Relaxed crystal structures

LiTi2Al3 (P4/mmm), relaxed in r2SCAN:
{"group": "P4/mmm", "cell": {"a": 2.898, "c": 11.169}, "sites": [["Li", "1a", 0, 0, 0], ["Ti", "2g", 0, 0, 0.3261], ["Al", "1d", 0.5, 0.5, 0.5], ["Al", "2h", 0.5, 0.5, 0.1579]]}

Ti2PtAl3 (Cmmm), relaxed in r2SCAN:
{"group": "Cmmm", "cell": {"a": 3.812, "b": 12.035, "c": 4.024}, "sites": [["Ti", "4i", 0, 0.3338, 0], ["Pt", "2c", 0.5, 0, 0.5], ["Al", "2a", 0, 0, 0], ["Al", "4j", 0, 0.1608, 0.5]]}

Ti2Ni3Zn (P63/mmc), relaxed in r2SCAN:
{"group": "P6_3/mmc", "cell": {"a": 4.835, "c": 7.579}, "sites": [["Ti", "4f", "1/3", "2/3", 0.062], ["Ni", "6h", 0.8283, 0.6566, 0.25], ["Zn", "2a", 0, 0, 0]]}
